Relaxed structures: P2/c InTaO4(010) on I4/mmm Ba2ZrO4(110)

3 cells of InTaO4(010) on 2 of Ba2ZrO4(110), with [10-1] along [1-1-1]; the film is strained by +5.0% and +1.0% in the plane and −2.5% along its normal. The learned potential PET-MAD placed the film on the substrate, for up to three pairs of terminations. DFT then relaxed up to 6 Å on each side of the interface, with the rest of the substrate held and the rest of the film rigid, and the same atoms of each slab alone.

The interface (28 Ba, 24 In, 152 O, 24 Ta and 14 Zr atoms), relaxed in r2SCAN+rVV10:
242
Lattice="2.9569 6.7154 0 -8.8706 6.7154 0 0 0 56" pbc="T T F"
O -4.885 6.72 6.838
O 1.029 6.72 6.838
O 0.184 2.02 7.87
Ba -6.04 4.666 7.914
O -2.772 4.699 7.859
Ba -0.126 4.666 7.914
Zr -3.233 6.717 7.88
Zr 2.681 6.717 7.88
O -2.773 8.736 7.87
Ba -6.041 8.771 7.918
Ba -0.127 8.771 7.918
O -5.729 11.415 7.859
O -7.26 6.716 9.259
O -1.346 6.716 9.259
O -4.276 6.713 9.556
O 1.638 6.713 9.556
O -5.917 4.588 10.823
O -0.003 4.588 10.823
Zr -5.942 6.715 10.831
Zr -0.029 6.715 10.831
O -5.91 8.842 10.823
O 0.004 8.842 10.823
Ba 0.011 1.976 10.876
Ba -2.942 4.741 10.877
Ba -2.946 8.691 10.876
Ba -5.899 11.457 10.877
O -7.392 6.715 12.34
O -4.435 6.715 12.34
O -1.478 6.715 12.34
O 1.478 6.715 12.34
Zr 0 0 13.819
O 0 2.119 13.819
O -2.957 4.597 13.819
Ba -5.914 4.733 13.819
Ba 0 4.733 13.819
Zr -2.957 6.715 13.819
Ba -5.914 8.698 13.819
Ba 0 8.698 13.819
O -2.957 8.834 13.819
O -5.914 11.312 13.819
O -7.392 6.715 15.297
O -4.435 6.715 15.297
O -1.478 6.715 15.297
O 1.478 6.715 15.297
Ba 0 1.982 16.776
O -5.914 4.597 16.776
O 0 4.597 16.776
Ba -2.957 4.733 16.776
Zr -5.914 6.715 16.776
Zr 0 6.715 16.776
Ba -2.957 8.698 16.776
O -5.914 8.834 16.776
O 0 8.834 16.776
Ba -5.914 11.448 16.776
O -7.392 6.715 18.254
O -4.435 6.715 18.254
O -1.478 6.715 18.254
O 1.478 6.715 18.254
Zr 0 0 19.732
O 0 2.119 19.732
O -2.957 4.597 19.732
Ba -5.914 4.733 19.732
Ba 0 4.733 19.732
Zr -2.957 6.715 19.732
Ba -5.914 8.698 19.732
Ba 0 8.698 19.732
O -2.957 8.834 19.732
O -5.914 11.312 19.732
O -7.392 6.715 21.211
O -4.435 6.715 21.211
O -1.478 6.715 21.211
O 1.478 6.715 21.211
O -5.958 4.579 22.607
O 0.033 4.614 22.625
Ba -2.943 4.74 22.6
Ba -3.019 8.693 22.634
O 0.024 8.827 22.62
Ba 0.019 1.996 22.656
Zr -5.961 6.671 22.727
Zr 0.018 6.711 22.684
Ba -5.925 11.469 22.692
O -5.921 8.799 22.791
O -4.413 6.619 24.13
O -1.369 6.742 24.231
O 1.581 6.668 24.151
O -7.362 6.562 24.304
O 0.299 2.171 25.278
O -2.774 4.648 25.311
O -3.017 8.742 25.343
Ba -0.329 8.918 25.352
Ba -0.015 4.733 25.622
Zr -3.014 6.654 25.555
Ba -6.049 4.747 25.741
Ba -5.855 8.643 25.708
Zr -0.148 0.303 25.774
O -6.011 11.485 26.18
O 1.093 7.413 26.822
O -4.526 6.618 26.953
O -7.388 6.975 27.4
O -1.738 6.075 27.81
O -1.295 9.246 28.01
O -3.927 10.564 28.025
O 0.668 4.639 28.133
In -6.033 11.12 28.254
O -0.13 2.113 28.377
In -2.219 1.903 28.509
In -3.644 6.381 28.756
Ta -7.746 7.728 29.084
Ta -0.644 5.302 29.202
Ta -2.638 9.866 29.166
O -6.345 9.207 29.268
O -1.945 3.781 29.548
O -5.891 12.754 29.535
O -4.6 4.797 29.644
O -3.673 8.238 29.595
O 0.272 6.999 29.713
O -6.295 7.105 30.615
O -2.244 5.959 30.664
O 0.572 4.824 30.837
O -1.325 9.316 30.809
O -4.067 10.391 30.757
O -0.141 1.38 30.861
Ta -5.171 8.748 31.046
Ta -3.221 4.207 31.184
Ta 1.724 6.484 31.172
In -6.656 5.404 31.948
In 0.25 3.107 32.021
In -1.748 7.589 31.992
O -3.972 7.887 32.246
O -6.432 9.547 32.207
O -1.933 3.443 32.316
O -4.473 5.075 32.316
O 0.458 7.311 32.335
O -5.89 12.34 32.302
O -0.025 1.72 33.663
O 0.505 4.53 33.66
O -1.996 6.197 33.663
O -6.395 6.769 33.66
O -1.467 9.007 33.66
O -3.967 10.674 33.663
In -2.225 2.002 33.953
In -4.196 6.479 33.953
In -6.167 10.956 33.953
Ta -0.745 5.361 34.827
Ta -7.645 7.6 34.827
Ta -2.717 9.838 34.827
O -1.866 3.723 35.18
O -4.556 4.763 35.184
O 0.372 7.001 35.184
O -3.837 8.2 35.18
O -6.527 9.24 35.184
O -5.809 12.677 35.18
O -0.121 1.404 36.399
O 0.598 4.84 36.399
O -2.092 5.881 36.399
O -6.302 7.078 36.399
O -1.374 9.317 36.399
O -4.063 10.358 36.399
Ta -3.21 4.242 36.754
Ta 1.718 6.481 36.754
Ta -5.181 8.72 36.754
In 0.238 3.122 37.629
In -6.661 5.361 37.629
In -1.733 7.599 37.629
O -1.96 3.406 37.916
O -4.46 5.077 37.92
O 0.468 7.316 37.92
O -3.931 7.883 37.916
O -6.431 9.554 37.92
O -5.902 12.36 37.916
O -0.025 1.72 39.303
O 0.505 4.53 39.3
O -1.996 6.197 39.303
O -6.395 6.769 39.3
O -1.467 9.007 39.3
O -3.967 10.674 39.303
In -2.225 2.002 39.593
In -4.196 6.479 39.593
In -6.167 10.956 39.593
Ta -0.745 5.361 40.467
Ta -7.645 7.6 40.467
Ta -2.717 9.838 40.467
O -1.866 3.723 40.82
O -4.556 4.763 40.824
O 0.372 7.001 40.824
O -3.837 8.2 40.82
O -6.527 9.24 40.824
O -5.809 12.677 40.82
O -0.121 1.404 42.039
O 0.598 4.84 42.039
O -2.092 5.881 42.039
O -6.302 7.078 42.039
O -1.374 9.317 42.039
O -4.063 10.358 42.039
Ta -3.21 4.242 42.394
Ta 1.718 6.481 42.394
Ta -5.181 8.72 42.394
In 0.238 3.122 43.269
In -6.661 5.361 43.269
In -1.733 7.599 43.269
O -1.96 3.406 43.556
O -4.46 5.077 43.559
O 0.468 7.316 43.559
O -3.931 7.883 43.556
O -6.431 9.554 43.559
O -5.902 12.36 43.556
O -0.025 1.717 44.924
O 0.504 4.529 44.925
O -1.996 6.194 44.924
O -6.395 6.768 44.925
O -1.467 9.006 44.925
O -3.967 10.671 44.924
In -2.224 2.001 45.244
In -4.196 6.478 45.244
In -6.167 10.955 45.244
Ta -0.747 5.359 46.065
Ta -7.646 7.597 46.065
Ta -2.718 9.836 46.065
O -1.851 3.73 46.445
O -4.571 4.754 46.449
O 0.357 6.993 46.449
O -3.822 8.207 46.445
O -6.543 9.232 46.449
O -5.793 12.684 46.445
O -0.174 1.403 47.651
O 0.643 4.844 47.654
O -2.146 5.879 47.651
O -6.256 7.083 47.654
O -1.328 9.321 47.654
O -4.117 10.356 47.651
Ta -3.215 4.244 48.113
Ta 1.713 6.482 48.113
Ta -5.187 8.721 48.113
In 0.234 3.123 48.669
In -6.666 5.361 48.669
In -1.737 7.6 48.669
O -1.806 3.58 49.171
O -4.624 4.908 49.172
O 0.304 7.146 49.172
O -3.777 8.057 49.171
O -6.595 9.385 49.172
O -5.748 12.534 49.171

The strained slab of P2/c InTaO4(010) alone (24 In, 96 O and 24 Ta atoms), relaxed in r2SCAN+rVV10:
144
Lattice="2.9569 6.7154 0 -8.8706 6.7154 0 0 0 34.56" pbc="T T F"
O -0.188 1.552 6.713
O 0.65 4.705 6.713
O -2.159 6.029 6.713
O -6.25 6.943 6.713
O -1.322 9.181 6.713
O -4.13 10.505 6.713
In -2.233 2.009 7.205
In -4.204 6.486 7.205
In -6.175 10.963 7.205
Ta -0.755 5.366 7.775
Ta -7.654 7.605 7.775
Ta -2.726 9.843 7.775
O -1.822 3.727 8.243
O -4.617 4.768 8.244
O 0.312 7.007 8.243
O -3.793 8.203 8.243
O -6.588 9.245 8.244
O -5.764 12.68 8.243
O -0.145 1.404 9.437
O 0.605 4.853 9.437
O -2.116 5.881 9.437
O -6.294 7.091 9.437
O -1.366 9.329 9.437
O -4.088 10.358 9.437
Ta -3.219 4.247 9.819
Ta 1.709 6.486 9.819
Ta -5.19 8.724 9.819
In 0.23 3.128 10.648
In -6.669 5.367 10.648
In -1.741 7.605 10.648
O -1.971 3.414 10.964
O -4.468 5.081 10.965
O 0.46 7.319 10.964
O -3.942 7.891 10.964
O -6.439 9.557 10.964
O -5.913 12.368 10.964
O -0.034 1.726 12.333
O 0.496 4.536 12.33
O -2.005 6.203 12.333
O -6.404 6.775 12.33
O -1.476 9.013 12.33
O -3.976 10.68 12.333
In -2.234 2.008 12.623
In -4.205 6.485 12.623
In -6.176 10.962 12.623
Ta -0.754 5.367 13.497
Ta -7.654 7.606 13.497
Ta -2.725 9.844 13.497
O -1.875 3.729 13.85
O -3.846 8.206 13.85
O -5.818 12.683 13.85
O -4.565 4.769 13.854
O 0.364 7.008 13.854
O -6.536 9.246 13.854
O -0.13 1.411 15.069
O 0.589 4.846 15.07
O -2.101 5.888 15.069
O -6.311 7.084 15.07
O -1.382 9.323 15.07
O -4.072 10.364 15.069
Ta -3.219 4.249 15.424
Ta 1.709 6.487 15.424
Ta -5.19 8.726 15.424
In 0.229 3.128 16.299
In -6.67 5.367 16.299
In -1.742 7.605 16.299
O -1.968 3.412 16.587
O -4.469 5.083 16.59
O 0.46 7.322 16.59
O -3.94 7.889 16.587
O -6.44 9.56 16.59
O -5.911 12.366 16.587
O -0.034 1.726 17.973
O 0.496 4.536 17.97
O -2.005 6.203 17.973
O -6.404 6.775 17.97
O -1.476 9.013 17.97
O -3.976 10.68 17.973
In -2.234 2.008 18.263
In -4.205 6.485 18.263
In -6.176 10.962 18.263
Ta -0.754 5.367 19.137
Ta -7.654 7.606 19.137
Ta -2.725 9.844 19.137
O -1.875 3.729 19.49
O -4.565 4.769 19.494
O 0.364 7.008 19.494
O -3.846 8.206 19.49
O -6.536 9.246 19.494
O -5.818 12.683 19.49
O -0.13 1.411 20.709
O 0.589 4.846 20.709
O -2.101 5.888 20.709
O -6.311 7.084 20.709
O -1.382 9.323 20.709
O -4.072 10.364 20.709
Ta -3.219 4.249 21.064
Ta 1.709 6.487 21.064
Ta -5.19 8.726 21.064
In 0.229 3.128 21.939
In -6.67 5.367 21.939
In -1.742 7.605 21.939
O -1.968 3.412 22.227
O -4.469 5.083 22.23
O 0.46 7.322 22.23
O -3.94 7.889 22.227
O -6.44 9.56 22.23
O -5.911 12.366 22.227
O -0.034 1.724 23.595
O 0.496 4.535 23.595
O -2.005 6.2 23.595
O -6.404 6.774 23.595
O -1.476 9.012 23.595
O -3.976 10.677 23.595
In -2.233 2.007 23.914
In -4.205 6.484 23.914
In -6.176 10.961 23.914
Ta -0.756 5.365 24.735
Ta -7.655 7.603 24.735
Ta -2.727 9.842 24.735
O -1.86 3.736 25.116
O -4.58 4.761 25.119
O 0.348 6.999 25.119
O -3.831 8.213 25.116
O -6.551 9.238 25.119
O -5.802 12.69 25.116
O -0.183 1.409 26.321
O 0.634 4.85 26.324
O -2.155 5.886 26.321
O -6.265 7.089 26.324
O -1.337 9.327 26.324
O -4.126 10.363 26.321
Ta -3.224 4.25 26.783
Ta 1.704 6.488 26.783
Ta -5.196 8.727 26.783
In 0.225 3.129 27.34
In -6.674 5.367 27.34
In -1.746 7.606 27.34
O -1.815 3.586 27.841
O -4.633 4.914 27.842
O 0.295 7.152 27.842
O -3.786 8.063 27.841
O -6.604 9.391 27.842
O -5.757 12.54 27.841
